Relaxed structures from a DFT study of an O vacancy near the interface of amorphous SiO2 on amorphous InGaZnO4

They can include metastable forms and reference structures, such as a clean host or a free molecule. Learned potentials proposed many of the starting structures, and made any amorphous part.

A reaction's end (Ga20H2In20O149Si35Zn20), relaxed in HSE06:
246
Lattice="11 0 0 0 11 0 0 0 26.3236" pbc="T T T"
Si 9.341 10.09 0.083
O 7.65 9.969 0.169
O 9.775 0.556 0.435
O 6.726 1.9 0.393
O 1.543 7.496 0.541
Zn 8.843 2.153 0.599
O 4.66 3.758 0.576
Zn 0.434 5.785 0.587
Ga 6.297 0.158 0.717
O 2.169 2.506 0.719
O 2.225 10.489 0.822
In 5.395 5.802 0.926
O 9.528 6.043 0.969
O 6.649 7.457 1.098
O 10.026 9.031 1.135
In 8.63 7.607 1.835
Zn 2.982 3.861 1.978
Ga 0.892 8.677 1.96
In 1.908 0.998 2.205
O 9.04 3.183 2.21
O 1.021 4.699 2.195
O 6.019 10.743 2.463
O 4.283 5.384 2.669
Zn 4.566 9.365 2.725
Ga 10.671 3.564 2.895
O 2.677 8.436 2.865
O 10.94 7.454 3.134
O 0.746 10.248 3.102
O 5.974 2.767 3.192
O 0.455 1.98 3.362
O 3.12 2.506 3.442
O 3.49 10.9 3.393
Zn 7.848 2.482 3.52
O 8.175 8.554 3.592
Ga 5.509 4.44 3.77
O 6.991 5.511 3.838
Zn 3.611 6.954 3.758
Zn 7.401 10.278 3.837
Zn 0.77 5.851 3.885
In 5.026 1.147 4.03
O 8.546 0.797 4.248
O 5.104 8.171 4.244
Ga 2.2 9.824 4.194
O 10.325 4.5 4.515
Zn 6.804 7.347 4.639
In 10.621 0.546 4.655
In 9.89 8.055 4.848
O 2.365 6.095 4.952
Ga 2.532 2.149 5.161
O 6.155 10.835 5.274
O 1.734 0.501 5.424
O 4.738 4.521 5.443
In 8.358 4.948 5.401
O 7.301 3.119 5.591
O 8.393 6.965 5.738
O 2.604 8.936 5.724
O 10.628 9.731 5.683
O 4.231 1.827 5.915
Zn 5.083 9.243 5.988
O 10.095 1.812 6.29
O 1.85 3.493 6.269
Zn 10.841 3.616 6.327
Ga 3.132 4.915 6.285
O 0.106 6.895 6.251
In 7.92 1.184 6.374
Ga 1.837 7.451 6.512
Ga 5.641 3.47 6.732
O 6.168 7.918 7.027
O 9.414 4.741 7.285
In 2.046 10.41 7.268
O 8.259 10.372 7.334
O 2.933 6.299 7.454
Ga 4.53 0.926 7.633
O 6.138 1.793 7.624
Zn 10.112 9.688 7.568
O 4.243 10.11 7.567
O 6.584 4.856 7.654
Ga 10.155 6.443 7.808
Ga 7.571 8.743 7.835
O 3.991 3.841 7.885
O 1.532 8.519 8.192
O 2.798 1.199 8.279
Zn 10.374 1.577 8.289
O 9.246 7.998 8.293
O 8.476 2.139 8.443
Ga 2.384 2.98 8.444
Zn 5.679 6.579 8.38
O 0.349 10.915 8.387
Ga 7.989 3.984 8.551
O 0.564 3.136 8.75
O 0.366 5.879 9.085
In 2.263 6.849 9.412
Ga 6.861 1.442 9.49
O 4.308 7.598 9.497
O 6.901 9.134 9.54
O 5.122 0.635 9.714
In 4.803 9.547 9.705
Zn 4.842 4.054 9.799
O 6.648 3.288 9.895
O 8.919 4.872 9.92
Zn 0.959 9.581 9.945
Ga 10.726 4.25 10.032
O 3.133 3.016 10.246
O 6.299 6.174 10.375
O 3.544 5.51 10.576
O 2.873 10.074 10.715
O 10.319 10.312 10.721
In 3.201 1.079 10.835
In 8.438 9.511 10.831
O 7.805 0.754 10.971
O 9.905 2.622 11.036
Ga 7.94 5.915 11.14
O 1.415 7.963 11.08
Ga 4.787 6.734 11.297
Ga 10.544 0.965 11.546
Zn 2.469 4.25 11.585
O 0.579 4.825 11.56
O 9.005 7.33 11.6
In 7.911 2.901 11.698
O 1.296 1.449 11.87
O 4.794 8.502 12.022
O 5.837 2.577 12.298
In 0.147 6.86 12.277
O 7.594 4.795 12.552
In 2.73 8.923 12.666
O 7.596 9.461 12.722
O 3.705 1.129 12.902
O 4.543 5.747 13.076
O 10.005 0.188 13.221
Zn 7.917 0.361 13.19
Si 5.187 1.596 13.438
Zn 0.296 3.85 13.358
O 2.208 6.987 13.416
O 2.356 4.316 13.526
Zn 8.53 7.934 13.533
O 10.43 8.483 13.504
Ga 5.789 9.27 13.48
O 5.996 0.185 13.578
O 8.338 2.22 13.725
O 10.38 5.604 13.747
In 5.973 4.264 13.843
O 1.379 10.226 13.762
In 1.863 1.359 13.876
Si 3.106 5.728 13.921
Si 10.782 9.962 13.999
O 6.631 7.87 14.425
O 4.091 9.334 14.452
O 5.141 2.565 14.7
Si 9.58 2.684 14.685
Si 9.749 5.543 15.218
O 8.629 6.726 15.33
O 9.112 4.073 15.443
O 6.351 5.367 15.47
O 3.412 5.785 15.508
O 10.243 10.058 15.53
Si 6.983 6.796 15.593
O 2.171 1.864 15.763
O 9.796 1.589 15.869
Si 4.101 9.723 16.041
O 10.934 5.825 16.249
O 5.379 10.679 16.262
Si 9.485 0.127 16.482
O 2.763 10.471 16.536
O 7.886 10.922 16.482
H 0.784 3.23 16.555
H 0.118 3.291 16.872
O 4.335 3.821 17.024
Si 3.573 5.226 17.02
O 4.304 8.461 17.002
Si 2.507 0.993 17.066
O 6.706 7.392 17.065
Si 6.499 0.3 17.228
O 6.297 1.898 17.372
O 2.077 5.082 17.646
Si 0.557 5.631 17.703
O 3.795 1.482 17.918
Si 4.938 2.623 17.894
Si 5.305 7.54 17.863
O 4.471 6.171 17.989
O 9.993 10.912 17.991
O 1.313 1.045 18.143
O 0.582 7.122 18.329
O 10.57 4.717 18.61
O 6.433 10.648 18.714
Si 10.953 0.797 18.942
O 10.127 2.163 19.212
O 5.746 8.173 19.292
O 5.305 3.178 19.377
O 2.617 8.187 19.645
Si 10.33 3.647 19.79
Si 1.18 7.454 19.771
Si 5.869 9.692 19.878
O 0.279 0.064 20.336
O 4.353 10.042 20.345
O 3.086 4.006 20.459
O 1.384 6.084 20.587
O 0.182 8.443 20.56
O 0.62 3.583 20.742
Si 4.674 3.899 20.659
O 9.066 4.098 20.712
O 5.189 5.425 20.862
Si 3.341 8.919 20.898
Si 1.767 4.621 21.121
O 6.742 9.829 21.222
Si 0.608 9.821 21.302
O 2.178 9.701 21.708
O 4.064 7.753 21.782
O 4.982 3.051 21.997
Si 5 6.466 22.081
Si 8.808 3.98 22.301
O 6.491 6.966 22.405
O 7.531 3.054 22.584
O 1.921 4.768 22.712
O 10.792 9.955 22.666
O 8.909 8.086 22.826
Si 6.741 10.389 22.76
O 6.046 0.848 22.85
Si 6.09 2.444 22.993
O 10.142 3.433 23.02
O 8.553 5.443 23.013
O 8.309 10.647 23.103
Si 7.868 6.92 23.205
O 4.363 5.625 23.342
Si 9.432 9.533 23.385
O 6.097 9.363 23.803
Si 2.922 5.102 23.915
O 5.739 2.875 24.516
Si 10.572 3.46 24.584
O 0.748 2.382 24.819
O 2.97 3.734 24.797
O 2.36 6.376 24.753
O 7.596 6.957 24.81
O 9.724 9.465 24.962
O 3.001 0.954 25.087
O 2.829 9.107 25.085
O 10.897 4.954 25.162
O 9.149 3.194 25.349
Si 2.257 2.39 25.424
In 8.693 5.285 25.613
In 6.18 8.472 25.614
Si 2.744 7.606 25.736
Si 3.196 10.513 25.864
Si 5.947 3.216 26.081
O 4.295 7.305 26.217
O 6.864 4.566 26.272
O 4.81 10.328 26.273

A reaction's end (Ga20H2In20O149Si35Zn20), relaxed in HSE06:
246
Lattice="11 0 0 0 11 0 0 0 26.3236" pbc="T T T"
O 6.859 4.556 0.016
O 4.725 10.316 0.04
Si 9.28 10.079 0.1
O 7.59 9.97 0.181
O 9.722 0.556 0.383
O 6.688 1.901 0.38
O 1.538 7.488 0.524
Zn 8.818 2.159 0.6
O 4.623 3.771 0.553
Zn 0.424 5.803 0.611
Ga 6.247 0.168 0.715
O 2.155 2.498 0.737
O 2.092 10.451 0.811
In 5.382 5.806 0.927
O 9.521 6.051 1.018
O 6.657 7.447 1.108
O 9.975 9.061 1.18
In 8.617 7.606 1.903
Ga 0.914 8.733 1.921
Zn 2.991 3.876 1.988
In 1.881 1.006 2.211
O 9.053 3.207 2.199
O 1.039 4.726 2.205
O 6.038 10.805 2.476
O 4.313 5.406 2.679
Zn 4.591 9.409 2.697
O 2.684 8.475 2.833
Ga 10.684 3.599 2.893
O 10.951 7.492 3.098
O 0.733 10.269 3.132
O 5.997 2.848 3.197
O 3.487 10.947 3.334
O 0.448 2.009 3.363
O 3.132 2.543 3.454
Zn 7.862 2.502 3.511
Zn 3.64 7.004 3.733
O 8.16 8.567 3.67
Ga 5.556 4.519 3.8
O 7.021 5.623 3.922
Zn 0.788 5.912 3.905
Zn 7.391 10.314 3.872
In 5.018 1.214 4.003
O 5.127 8.216 4.191
Ga 2.225 9.855 4.167
O 8.559 0.834 4.264
O 10.352 4.535 4.518
In 10.64 0.602 4.7
Zn 6.815 7.41 4.826
In 9.947 8.169 4.801
O 2.412 6.137 4.932
Ga 2.566 2.208 5.182
O 6.109 10.888 5.25
O 1.767 0.561 5.416
In 8.409 4.982 5.396
O 4.773 4.6 5.468
O 7.329 3.186 5.581
O 2.697 8.994 5.689
O 10.665 9.797 5.731
O 4.269 1.906 5.921
O 8.574 6.992 5.855
Zn 4.988 9.313 5.912
O 0.18 6.981 6.131
O 10.1 1.893 6.316
O 1.882 3.555 6.284
Zn 10.878 3.679 6.346
Ga 3.151 4.989 6.282
In 7.943 1.271 6.375
Ga 1.888 7.534 6.517
Ga 5.663 3.532 6.738
O 6.186 7.934 6.857
O 8.253 10.421 7.216
O 9.437 4.79 7.311
In 2.058 10.482 7.261
O 2.955 6.356 7.465
O 4.27 10.187 7.542
O 6.195 1.885 7.611
Ga 10.045 6.611 7.57
Zn 10.087 9.771 7.635
Ga 4.577 1.002 7.651
O 6.62 4.917 7.672
Ga 7.531 8.829 7.716
O 4.021 3.894 7.912
O 1.585 8.613 8.123
O 2.817 1.278 8.265
Zn 10.424 1.655 8.326
Zn 5.696 6.616 8.315
O 9.166 8.079 8.321
O 0.35 10.991 8.336
O 8.517 2.188 8.534
Ga 2.4 3.055 8.452
Ga 8 4.022 8.595
O 0.568 3.29 8.724
O 0.351 6.17 8.873
In 2.289 7.061 9.415
O 4.394 7.623 9.428
O 6.856 9.174 9.416
Ga 6.873 1.518 9.524
O 5.147 0.732 9.648
In 4.828 9.614 9.637
Zn 4.814 4.077 9.807
Ga 10.835 4.66 9.755
O 6.639 3.37 9.951
O 8.982 4.81 9.985
Zn 0.909 9.876 10.088
O 3.084 3.068 10.282
O 6.409 6.281 10.408
O 9.977 10.188 10.505
O 3.574 5.596 10.582
O 3.045 10.012 10.645
In 3.036 1.062 10.725
In 8.395 9.017 10.736
O 1.037 0.735 10.952
O 7.77 0.901 11.057
O 1.352 8.063 11.092
Ga 7.961 5.8 11.216
Ga 4.848 6.799 11.255
O 0.63 4.966 11.392
Ga 10.321 0.756 11.48
O 9.905 2.569 11.566
Zn 2.491 4.368 11.593
O 9.052 7.195 11.674
In 7.86 2.859 11.833
O 4.762 8.488 12.041
O 5.772 2.635 12.401
In 0.229 6.878 12.412
O 7.583 4.74 12.65
In 2.717 9.047 12.629
O 7.492 9.335 12.609
O 3.576 1.118 12.773
Zn 10.951 3.639 12.788
Zn 7.857 0.237 13.041
H 1.188 2.424 13.004
O 4.665 5.879 13.111
O 9.893 0.04 13.184
Si 5.062 1.499 13.337
O 2.248 7.027 13.416
O 5.91 0.137 13.495
O 2.608 4.408 13.543
Ga 5.754 9.179 13.485
Zn 8.51 7.95 13.588
O 10.386 8.404 13.637
O 10.378 5.343 13.688
O 1.35 10.144 13.7
In 5.868 4.234 13.85
Si 3.237 5.868 13.946
O 8.033 2.073 13.983
Si 10.804 9.937 14.014
In 2.515 2.364 14.242
H 10.492 2.58 14.262
O 6.674 7.823 14.47
O 4.102 9.281 14.49
O 4.685 2.468 14.609
Si 9.202 2.515 14.994
Si 9.755 5.393 15.179
O 8.662 6.604 15.322
O 8.989 4.02 15.541
O 6.354 5.276 15.474
O 3.496 5.859 15.544
Si 7.015 6.702 15.602
O 10.265 10.112 15.552
O 1.91 2.018 16.095
Si 4.095 9.742 16.052
O 9.543 1.56 16.235
O 10.987 5.624 16.175
O 5.382 10.694 16.24
O 2.78 10.555 16.507
O 7.863 10.696 16.644
Si 9.45 10.99 16.623
O 4.394 3.821 16.999
Si 3.617 5.227 17.036
O 6.71 7.302 17.068
O 4.327 8.505 17.057
Si 2.46 1.002 17.198
Si 6.476 0.251 17.266
O 6.31 1.87 17.323
O 2.112 5.014 17.607
Si 0.567 5.488 17.659
Si 4.968 2.608 17.892
Si 5.324 7.536 17.874
O 3.806 1.495 17.965
O 4.47 6.176 18.029
O 10.039 10.708 18.091
O 0.492 6.968 18.313
O 1.366 0.859 18.367
O 10.642 4.47 18.508
O 6.307 10.691 18.776
Si 10.942 0.637 19.054
O 10.099 2.001 19.267
O 5.792 8.159 19.297
O 5.352 3.167 19.364
O 2.53 8.079 19.619
Si 10.363 3.5 19.767
Si 1.096 7.337 19.752
Si 5.805 9.671 19.91
O 4.265 9.939 20.337
O 3.116 3.985 20.451
O 0.185 10.947 20.481
O 1.309 5.965 20.559
O 0.113 8.323 20.565
O 0.662 3.443 20.716
Si 4.702 3.854 20.655
O 9.121 4.036 20.675
O 5.246 5.364 20.871
Si 3.271 8.796 20.873
Si 1.762 4.529 21.11
O 6.662 9.834 21.258
Si 0.555 9.667 21.368
O 4.009 7.636 21.74
O 2.128 9.544 21.732
O 4.992 2.984 21.98
Si 4.984 6.397 22.081
Si 8.818 3.945 22.261
O 6.436 6.967 22.438
O 7.549 2.999 22.535
O 1.905 4.707 22.7
O 8.857 8.032 22.828
O 10.801 9.785 22.766
Si 6.724 10.372 22.799
O 6.051 0.834 22.939
O 8.511 5.406 22.93
Si 6.108 2.432 23
O 10.147 3.435 23.02
O 8.309 10.595 23.095
Si 7.831 6.857 23.198
O 4.347 5.547 23.33
Si 9.39 9.452 23.422
O 6.076 9.355 23.848
Si 2.9 5.054 23.907
O 5.764 2.939 24.502
Si 10.541 3.464 24.593
O 2.354 6.345 24.732
O 2.94 3.693 24.796
O 7.572 6.883 24.807
O 0.703 2.376 24.854
O 9.629 9.378 25.006
O 2.949 0.924 25.114
O 2.808 9.086 25.082
O 10.866 4.954 25.184
O 9.108 3.2 25.339
Si 2.218 2.368 25.443
In 6.188 8.44 25.632
In 8.682 5.28 25.675
Si 2.736 7.578 25.716
Si 3.127 10.482 25.892
Si 5.927 3.229 26.084
O 4.291 7.286 26.192
